Relaxed structures from a DFT study of these cases:
- the C-O pair (interstitial C and O off-centre on a vacant Ir site) in Ir (Fm-3m); 108-site supercell
- interstitial C in Ir (Fm-3m); 108-site supercell
- O off-centre on a vacant Ir site in Ir (Fm-3m); 108-site supercell

They can include metastable forms, forms that only their symmetry keeps from distorting, and reference structures, such as a clean host or a free molecule. Many lattices were held, and may come from another functional. Learned potentials proposed many of the starting structures, and made any amorphous part.

A supercell with interstitial C and O in place of Ir (1 C, 107 Ir and 1 O atoms), relaxed in r2SCAN:
109
Lattice="0 -11.5579 0 -11.5579 0 0 0 0 -11.5579" pbc="T T T"
Ir -3.834 -7.708 -11.554
Ir -3.851 -3.848 -11.556
Ir -9.629 -1.945 -11.554
Ir -1.931 -1.928 -11.556
Ir -7.68 -9.657 -9.658
Ir -0.022 -9.658 -9.654
Ir -9.632 -7.705 -9.699
Ir -5.756 -7.705 -9.656
Ir -7.679 -5.756 -9.654
Ir -9.632 -0.023 -9.656
Ir -3.857 -9.639 -9.634
Ir -1.931 -7.708 -9.639
Ir -3.848 -5.774 -9.637
Ir -0.02 -5.759 -9.65
Ir -1.927 -3.852 -9.626
Ir -9.629 -3.848 -9.639
Ir -5.778 -3.846 -9.631
Ir -7.698 -1.922 -9.634
Ir -3.851 -1.928 -9.631
Ir -0.005 -1.931 -9.637
Ir -5.772 -0.007 -9.636
Ir -1.933 -0.001 -9.631
Ir -9.643 -9.718 -7.703
Ir -5.765 -9.631 -7.714
Ir -1.926 -9.633 -7.706
Ir -7.619 -7.694 -7.703
Ir -3.848 -7.703 -7.708
Ir -0.065 -7.708 -7.662
Ir -5.773 -5.774 -7.708
Ir -1.92 -5.782 -7.703
Ir -9.628 -5.714 -7.662
Ir -11.555 -3.858 -7.703
Ir -7.704 -3.852 -7.706
Ir -3.849 -3.855 -7.708
Ir -9.633 -1.931 -7.708
Ir -5.779 -1.928 -7.706
Ir -1.924 -1.93 -7.708
Ir -7.706 -0.014 -7.714
Ir -3.851 0.001 -7.706
Ir -0.005 -0.006 -7.708
C -9.621 -7.716 -7.632
Ir -7.648 -9.689 -5.854
Ir -0.044 -9.653 -5.76
Ir -3.851 -9.632 -5.774
Ir -5.773 -7.693 -5.773
Ir -1.917 -7.703 -5.761
Ir -3.848 -5.771 -5.773
Ir -7.684 -5.735 -5.76
Ir -9.634 -3.862 -5.761
Ir -1.924 -3.855 -5.778
Ir -5.766 -3.839 -5.781
Ir -7.705 -1.928 -5.774
Ir -3.835 -1.943 -5.781
Ir -0.008 -1.93 -5.773
Ir -9.644 -0.006 -5.773
Ir -5.769 -0.01 -5.781
Ir -1.939 -0.013 -5.781
Ir -0.001 -5.778 -5.742
O -8.967 -8.37 -5.116
Ir -3.852 -7.704 -3.854
Ir -0.013 -7.691 -3.853
Ir -9.646 -5.766 -3.853
Ir -9.633 -1.927 -3.854
Ir -5.776 -1.92 -3.856
Ir -3.859 -0.003 -3.856
Ir -9.74 -9.668 -3.812
Ir -5.776 -9.633 -3.85
Ir -1.932 -9.634 -3.846
Ir -7.669 -7.597 -3.812
Ir -5.765 -5.769 -3.847
Ir -1.927 -5.778 -3.847
Ir -0.001 -3.852 -3.847
Ir -7.703 -3.847 -3.846
Ir -3.855 -3.848 -3.846
Ir -1.931 -1.924 -3.846
Ir -7.704 -0.003 -3.85
Ir -0.01 -0.014 -3.847
Ir -7.7 -9.637 -1.929
Ir -3.859 -9.628 -1.926
Ir -0.014 -9.637 -1.92
Ir -9.643 -7.694 -1.938
Ir -5.777 -7.704 -1.923
Ir -1.93 -7.705 -1.919
Ir -7.7 -5.765 -1.92
Ir -3.849 -5.777 -1.919
Ir -0.007 -5.772 -1.927
Ir -1.929 -3.85 -1.931
Ir -9.632 -3.849 -1.919
Ir -5.776 -3.844 -1.926
Ir -7.709 -1.92 -1.926
Ir -3.854 -1.925 -1.925
Ir -0.002 -1.93 -1.919
Ir -9.633 -0.001 -1.923
Ir -5.779 0 -1.93
Ir -1.935 -0.003 -1.926
Ir -9.632 -9.633 -0.004
Ir -5.776 -9.628 -0.011
Ir -1.93 -9.638 -0.007
Ir -7.703 -7.705 -0.004
Ir -0.008 -7.705 -0.001
Ir -9.632 -5.771 -0.001
Ir -5.769 -5.777 -0.002
Ir -1.932 -5.775 -0.001
Ir -7.699 -3.849 -0.007
Ir -0.004 -3.847 -0.001
Ir -5.777 -1.925 -0.001
Ir -7.709 -0.003 -0.011
Ir -3.854 -0.002 -0.001
Ir -0.002 -0.01 -0.002

A supercell with interstitial C and O in place of Ir (1 C, 107 Ir and 1 O atoms), relaxed in r2SCAN:
109
Lattice="0 -11.5579 0 -11.5579 0 0 0 0 -11.5579" pbc="T T T"
Ir -3.851 -3.843 -11.557
Ir -5.769 -1.925 -11.557
O -0.648 -10.28 -10.28
Ir -9.667 -7.741 -9.753
Ir -7.701 -9.655 -9.655
Ir -7.684 -5.758 -9.661
Ir -0.024 -5.774 -9.655
Ir -3.848 -9.626 -9.626
Ir -5.775 -7.702 -9.638
Ir -1.942 -7.682 -9.633
Ir -3.86 -5.768 -9.637
Ir -5.785 -3.859 -9.634
Ir -9.628 -3.849 -9.638
Ir -1.929 -3.849 -9.631
Ir -11.553 -1.922 -9.626
Ir -7.694 -1.934 -9.637
Ir -3.853 -1.926 -9.628
Ir -9.608 -0.015 -9.633
Ir -5.775 -0.002 -9.631
Ir -1.961 -0.035 -9.527
Ir -9.667 -9.753 -7.741
Ir -5.775 -9.638 -7.702
Ir -1.942 -9.633 -7.682
C -9.669 -7.743 -7.743
Ir -7.616 -7.708 -7.708
Ir -3.856 -7.7 -7.7
Ir -0.122 -7.741 -7.741
Ir -5.775 -5.769 -7.703
Ir -1.935 -5.773 -7.704
Ir -9.635 -5.69 -7.708
Ir -3.859 -3.857 -7.703
Ir -7.696 -3.848 -7.703
Ir -0.006 -3.849 -7.702
Ir -9.627 -1.929 -7.7
Ir -5.783 -1.933 -7.703
Ir -1.925 -1.937 -7.697
Ir -7.699 -0.009 -7.704
Ir -3.863 0.001 -7.697
Ir -0.002 -0.015 -7.682
Ir -7.684 -9.661 -5.758
Ir -0.024 -9.655 -5.774
Ir -3.86 -9.637 -5.768
Ir -5.775 -7.703 -5.769
Ir -1.935 -7.704 -5.773
Ir -7.684 -5.758 -5.758
Ir -3.847 -5.772 -5.772
Ir -0.029 -5.758 -5.758
Ir -9.629 -3.848 -5.769
Ir -5.775 -3.849 -5.775
Ir -1.936 -3.845 -5.777
Ir -7.699 -1.921 -5.772
Ir -3.854 -1.928 -5.775
Ir -0.006 -1.934 -5.768
Ir -9.631 -0.009 -5.773
Ir -5.771 -0.01 -5.777
Ir -1.935 -0.009 -5.776
Ir -9.635 -7.708 -5.69
Ir -5.785 -9.634 -3.859
Ir -3.859 -7.703 -3.857
Ir -0.003 -3.859 -3.859
Ir -9.629 -1.933 -3.857
Ir -3.851 -11.557 -3.843
Ir -9.628 -9.638 -3.849
Ir -1.929 -9.631 -3.849
Ir -7.696 -7.703 -3.848
Ir -0.006 -7.702 -3.849
Ir -9.629 -5.769 -3.848
Ir -5.775 -5.775 -3.849
Ir -1.936 -5.777 -3.845
Ir -7.702 -3.849 -3.849
Ir -3.852 -3.85 -3.85
Ir -5.776 -1.926 -3.85
Ir -1.925 -1.925 -3.843
Ir -7.703 -0.01 -3.845
Ir 0.001 -0.002 -3.849
Ir -5.769 -11.557 -1.925
Ir -11.553 -9.626 -1.922
Ir -7.694 -9.637 -1.934
Ir -3.853 -9.628 -1.926
Ir -9.627 -7.7 -1.929
Ir -5.783 -7.703 -1.933
Ir -1.925 -7.697 -1.937
Ir -7.699 -5.772 -1.921
Ir -3.854 -5.775 -1.928
Ir -0.006 -5.768 -1.934
Ir -9.629 -3.857 -1.933
Ir -5.776 -3.85 -1.926
Ir -1.925 -3.843 -1.925
Ir -11.554 -1.926 -1.926
Ir -7.702 -1.928 -1.928
Ir -3.85 -1.924 -1.924
Ir -9.624 0.001 -1.937
Ir -1.928 -0.001 -1.925
Ir -9.608 -9.633 -0.015
Ir -5.775 -9.631 -0.002
Ir -1.961 -9.527 -0.035
Ir -7.699 -7.704 -0.009
Ir -3.863 -7.697 0.001
Ir -0.002 -7.682 -0.015
Ir -9.631 -5.773 -0.009
Ir -5.771 -5.777 -0.01
Ir -1.935 -5.776 -0.009
Ir -7.703 -3.845 -0.01
Ir 0.001 -3.849 -0.002
Ir -9.624 -1.937 0.001
Ir -1.928 -1.925 -0.001
Ir -11.454 -0.035 -0.035
Ir -7.703 -0.009 -0.009
Ir -3.852 -0.001 -0.001

A supercell with interstitial C and O in place of Ir (1 C, 107 Ir and 1 O atoms), relaxed in r2SCAN:
109
Lattice="0 -11.5579 0 -11.5579 0 0 0 0 -11.5579" pbc="T T T"
Ir -3.846 -3.85 -11.556
O -10.279 -0.641 -10.274
Ir -7.708 -9.69 -9.663
Ir -9.628 -7.721 -9.737
Ir -7.678 -5.758 -9.655
Ir -0.02 -5.755 -9.654
Ir -1.926 -11.551 -9.623
Ir -3.857 -9.635 -9.637
Ir -0.025 -9.64 -9.643
Ir -5.778 -7.715 -9.641
Ir -1.941 -7.699 -9.638
Ir -3.87 -5.791 -9.64
Ir -5.77 -3.854 -9.633
Ir -9.619 -3.839 -9.626
Ir -1.931 -3.85 -9.631
Ir -7.682 -1.92 -9.622
Ir -3.853 -1.922 -9.629
Ir -5.792 -0.004 -9.633
Ir -0.038 -1.956 -9.537
Ir -9.636 -9.807 -7.796
Ir -0.016 -11.556 -7.686
Ir -5.778 -9.642 -7.703
Ir -1.938 -9.636 -7.698
C -9.635 -7.775 -7.696
Ir -7.608 -7.715 -7.706
Ir -3.856 -7.702 -7.702
Ir -0.105 -7.708 -7.702
Ir -5.768 -5.772 -7.701
Ir -1.942 -5.77 -7.704
Ir -9.631 -5.697 -7.698
Ir -3.855 -3.86 -7.705
Ir -0.004 -3.852 -7.696
Ir -7.697 -3.846 -7.701
Ir -9.618 -1.923 -7.688
Ir -5.78 -1.932 -7.705
Ir -1.934 -1.93 -7.7
Ir -7.716 -0.017 -7.735
Ir -3.857 0.001 -7.702
Ir -7.689 -9.654 -5.763
Ir -0.02 -9.652 -5.759
Ir -3.856 -9.635 -5.769
Ir -5.775 -7.709 -5.775
Ir -1.932 -7.704 -5.769
Ir -3.854 -5.773 -5.77
Ir -0.029 -5.75 -5.753
Ir -9.632 -3.85 -5.767
Ir -5.772 -3.843 -5.777
Ir -1.933 -3.848 -5.773
Ir -7.699 -1.929 -5.775
Ir -3.849 -1.932 -5.781
Ir -0.008 -1.928 -5.771
Ir -9.629 -0.002 -5.8
Ir -5.782 -0.009 -5.786
Ir -1.939 -0.006 -5.771
Ir -9.635 -7.705 -5.666
Ir -7.679 -5.756 -5.75
Ir -5.772 -9.629 -3.851
Ir -1.938 -9.632 -3.851
Ir -3.854 -7.702 -3.856
Ir -9.63 -1.921 -3.857
Ir -11.554 -0.003 -3.851
Ir -7.702 -0.004 -3.854
Ir -3.87 -0.004 -3.866
Ir -9.63 -9.637 -3.848
Ir -7.694 -7.699 -3.845
Ir -0.014 -7.702 -3.838
Ir -9.635 -5.774 -3.849
Ir -5.771 -5.779 -3.847
Ir -1.931 -5.778 -3.847
Ir -7.703 -3.851 -3.848
Ir -3.852 -3.851 -3.85
Ir -11.556 -3.844 -3.839
Ir -5.776 -1.931 -3.847
Ir -1.927 -1.921 -3.843
Ir -9.62 -11.546 -1.92
Ir -7.695 -9.633 -1.929
Ir -3.855 -9.628 -1.937
Ir -0.007 -9.628 -1.934
Ir -9.631 -7.699 -1.932
Ir -5.779 -7.704 -1.922
Ir -1.926 -7.7 -1.926
Ir -7.698 -5.774 -1.931
Ir -3.852 -5.782 -1.925
Ir -0.002 -5.765 -1.922
Ir -9.632 -3.852 -1.925
Ir -5.77 -3.851 -1.926
Ir -1.928 -3.849 -1.925
Ir -11.556 -1.925 -1.927
Ir -7.701 -1.925 -1.933
Ir -3.846 -1.922 -1.926
Ir -5.773 -0.003 -1.933
Ir -1.928 0 -1.929
Ir -7.686 -11.548 -0.002
Ir -0.035 -11.463 -0.039
Ir -9.617 -9.625 -0.008
Ir -5.773 -9.631 -0.009
Ir -1.941 -9.625 -0.008
Ir -7.697 -7.708 -0.009
Ir -3.849 -7.704 -0.002
Ir -0.008 -7.705 -0.009
Ir -9.63 -5.771 -0.006
Ir -5.773 -5.776 -0.009
Ir -1.93 -5.772 0
Ir -7.697 -3.855 -0.004
Ir -0.002 -3.848 -0.004
Ir -9.528 -1.955 -0.026
Ir -5.776 -1.929 -0.004
Ir -1.931 -1.927 -0.004
Ir -3.853 -0.001 0

A supercell with interstitial C and O in place of Ir (1 C, 107 Ir and 1 O atoms), relaxed in r2SCAN:
109
Lattice="0 -11.5579 0 -11.5579 0 0 0 0 -11.5579" pbc="T T T"
Ir -9.632 -5.789 -11.551
Ir -11.55 -0.006 -11.556
Ir -7.713 -0.006 -11.556
Ir -9.632 -9.622 -11.545
Ir -7.659 -9.615 -9.678
Ir -0.046 -9.615 -9.678
Ir -9.632 -7.689 -9.662
Ir -9.632 -11.531 -9.612
Ir -3.853 -9.635 -9.632
Ir -5.77 -7.702 -9.637
Ir -1.935 -7.702 -9.637
Ir -7.7 -5.774 -9.637
Ir -3.853 -5.772 -9.637
Ir -0.005 -5.774 -9.637
Ir -9.632 -3.853 -9.632
Ir -5.778 -3.854 -9.632
Ir -1.928 -3.854 -9.632
Ir -7.7 -1.937 -9.637
Ir -3.853 -1.928 -9.633
Ir -0.005 -1.937 -9.637
Ir -5.781 -0.006 -9.624
Ir -1.924 -0.006 -9.624
Ir -11.538 -11.531 -7.705
Ir -7.725 -11.531 -7.705
C -9.632 -10.58 -7.705
Ir -5.792 -9.622 -7.705
Ir -1.913 -9.622 -7.705
O -9.632 -9.278 -7.705
Ir -7.675 -7.689 -7.705
Ir -3.853 -7.711 -7.705
Ir -0.031 -7.689 -7.705
Ir -9.632 -5.811 -7.705
Ir -5.786 -5.789 -7.705
Ir -1.919 -5.789 -7.705
Ir -7.704 -3.853 -7.705
Ir -3.853 -3.867 -7.705
Ir -0.001 -3.853 -7.705
Ir -9.632 -1.964 -7.705
Ir -5.772 -1.937 -7.705
Ir -1.933 -1.937 -7.705
Ir -3.853 -0.007 -7.705
Ir -9.632 -11.531 -5.798
Ir -3.853 -9.635 -5.779
Ir -5.77 -7.702 -5.774
Ir -1.935 -7.702 -5.774
Ir -7.7 -5.774 -5.774
Ir -3.853 -5.772 -5.774
Ir -0.005 -5.774 -5.774
Ir -9.632 -3.853 -5.778
Ir -5.778 -3.854 -5.778
Ir -1.928 -3.854 -5.778
Ir -7.7 -1.937 -5.773
Ir -3.853 -1.928 -5.778
Ir -0.005 -1.937 -5.773
Ir -5.781 -0.006 -5.787
Ir -1.924 -0.006 -5.787
Ir -7.659 -9.615 -5.733
Ir -0.046 -9.615 -5.733
Ir -9.632 -7.689 -5.748
Ir -9.632 -9.622 -3.866
Ir -9.632 -5.789 -3.86
Ir -7.705 -3.854 -3.851
Ir -0.001 -3.854 -3.851
Ir -3.853 -3.85 -3.852
Ir -5.78 -1.926 -3.853
Ir -1.926 -1.926 -3.853
Ir -11.55 -0.006 -3.855
Ir -7.713 -0.006 -3.855
Ir -3.853 -0.004 -3.851
Ir -5.775 -9.636 -3.849
Ir -1.93 -9.636 -3.849
Ir -7.7 -7.702 -3.844
Ir -3.853 -7.704 -3.849
Ir -0.005 -7.702 -3.844
Ir -5.775 -5.78 -3.849
Ir -1.93 -5.78 -3.849
Ir -9.632 -1.937 -3.846
Ir -7.705 -9.635 -1.926
Ir -3.853 -9.633 -1.926
Ir 0 -9.635 -1.926
Ir -9.632 -7.711 -1.926
Ir -5.776 -7.704 -1.926
Ir -1.93 -7.704 -1.926
Ir -7.7 -5.772 -1.926
Ir -3.853 -5.778 -1.926
Ir -0.005 -5.772 -1.926
Ir -9.632 -3.867 -1.926
Ir -5.778 -3.85 -1.926
Ir -1.927 -3.85 -1.926
Ir -7.704 -1.928 -1.926
Ir -3.853 -1.93 -1.926
Ir -0.001 -1.928 -1.926
Ir -9.632 -0.007 -1.926
Ir -5.777 -0.004 -1.926
Ir -1.928 -0.004 -1.926
Ir -5.775 -9.636 -0.004
Ir -1.93 -9.636 -0.004
Ir -7.7 -7.702 -0.009
Ir -3.853 -7.704 -0.003
Ir -0.005 -7.702 -0.009
Ir -5.775 -5.78 -0.003
Ir -1.93 -5.78 -0.003
Ir -7.705 -3.854 -0.001
Ir -0.001 -3.854 -0.001
Ir -3.853 -3.85 -0.001
Ir -9.632 -1.937 -0.007
Ir -5.78 -1.926 0.001
Ir -1.926 -1.926 0.001
Ir -3.853 -0.004 -0.002

A supercell with interstitial C and O in place of Ir (1 C, 107 Ir and 1 O atoms), relaxed in r2SCAN:
109
Lattice="0 -11.5579 0 -11.5579 0 0 0 0 -11.5579" pbc="T T T"
Ir -1.925 -1.925 -11.556
Ir -7.659 -9.62 -9.664
Ir -9.62 -7.659 -9.664
Ir -3.85 -9.632 -9.634
Ir 0.001 -9.573 -9.631
Ir -5.771 -7.702 -9.638
Ir -1.931 -7.707 -9.638
Ir -7.702 -5.771 -9.638
Ir -3.851 -5.775 -9.638
Ir -0.006 -5.773 -9.637
Ir -5.775 -3.851 -9.638
Ir -9.632 -3.85 -9.634
Ir -1.928 -3.848 -9.633
Ir -7.707 -1.931 -9.638
Ir -3.848 -1.928 -9.633
Ir -0.002 -1.933 -9.634
Ir -9.573 0.001 -9.631
Ir -5.773 -0.006 -9.637
Ir -1.933 -0.002 -9.634
C -10.219 -10.219 -8.293
Ir -5.802 -9.631 -7.705
Ir -1.929 -9.618 -7.691
Ir -7.678 -7.678 -7.713
Ir -3.852 -7.707 -7.707
Ir -0.033 -7.659 -7.693
Ir -9.631 -5.802 -7.705
Ir -5.785 -5.785 -7.709
Ir -1.93 -5.776 -7.708
Ir -7.707 -3.852 -7.707
Ir -3.869 -3.869 -7.709
Ir -0.003 -3.85 -7.705
Ir -9.618 -1.929 -7.691
Ir -5.776 -1.93 -7.708
Ir -1.948 -1.948 -7.707
Ir -7.659 -0.033 -7.693
Ir -3.85 -0.003 -7.705
O -9.495 -9.495 -7.569
Ir 0.001 0.001 -7.646
Ir -7.678 -9.639 -5.751
Ir -3.852 -9.633 -5.781
Ir -9.639 -7.678 -5.751
Ir -5.776 -7.705 -5.779
Ir -1.935 -7.698 -5.771
Ir -7.705 -5.776 -5.779
Ir -3.858 -5.777 -5.777
Ir -0.007 -5.771 -5.775
Ir -9.633 -3.852 -5.781
Ir -5.777 -3.858 -5.777
Ir -1.932 -3.854 -5.779
Ir -7.698 -1.935 -5.771
Ir -3.854 -1.932 -5.779
Ir -0.007 -1.931 -5.781
Ir -5.771 -0.007 -5.775
Ir -1.931 -0.007 -5.781
Ir -0.033 -9.62 -5.733
Ir -9.62 -0.033 -5.733
Ir -9.631 -9.631 -3.876
Ir -5.785 -9.636 -3.859
Ir -1.93 -9.634 -3.85
Ir -3.858 -7.703 -3.851
Ir -9.636 -5.785 -3.859
Ir -5.78 -5.78 -3.854
Ir -1.929 -5.778 -3.852
Ir -7.703 -3.858 -3.851
Ir -3.853 -3.853 -3.852
Ir -9.634 -1.93 -3.85
Ir -5.778 -1.929 -3.852
Ir -1.93 -1.93 -3.854
Ir -7.705 -7.705 -3.85
Ir -0.007 -7.702 -3.845
Ir -0.007 -3.851 -3.848
Ir -7.702 -0.007 -3.845
Ir -3.851 -0.007 -3.848
Ir -0.006 -0.006 -3.846
Ir -7.707 -9.633 -1.926
Ir -3.869 -9.635 -1.943
Ir -0.003 -9.632 -1.923
Ir -9.633 -7.707 -1.926
Ir -5.777 -7.703 -1.932
Ir -1.932 -7.705 -1.928
Ir -7.703 -5.777 -1.932
Ir -3.853 -5.779 -1.926
Ir -0.007 -5.775 -1.924
Ir -9.635 -3.869 -1.943
Ir -5.779 -3.853 -1.926
Ir -1.93 -3.853 -1.926
Ir -7.705 -1.932 -1.928
Ir -3.853 -1.93 -1.926
Ir -0.001 -1.928 -1.922
Ir -9.632 -0.003 -1.923
Ir -5.775 -0.007 -1.924
Ir -1.928 -0.001 -1.922
Ir -9.618 -9.618 -0.003
Ir -5.776 -9.634 -0.003
Ir -1.948 -9.634 -0.021
Ir -7.698 -7.698 -0.009
Ir -3.854 -7.705 -0.006
Ir -0.007 -7.707 -0.005
Ir -9.634 -5.776 -0.003
Ir -5.778 -5.778 -0.003
Ir -1.93 -5.78 -0.003
Ir -7.705 -3.854 -0.006
Ir -3.853 -3.853 -0.004
Ir -0.001 -3.848 -0.001
Ir -9.634 -1.948 -0.021
Ir -5.78 -1.93 -0.003
Ir -7.707 -0.007 -0.005
Ir -3.848 -0.001 -0.001
Ir -0.002 -0.002 -0.006
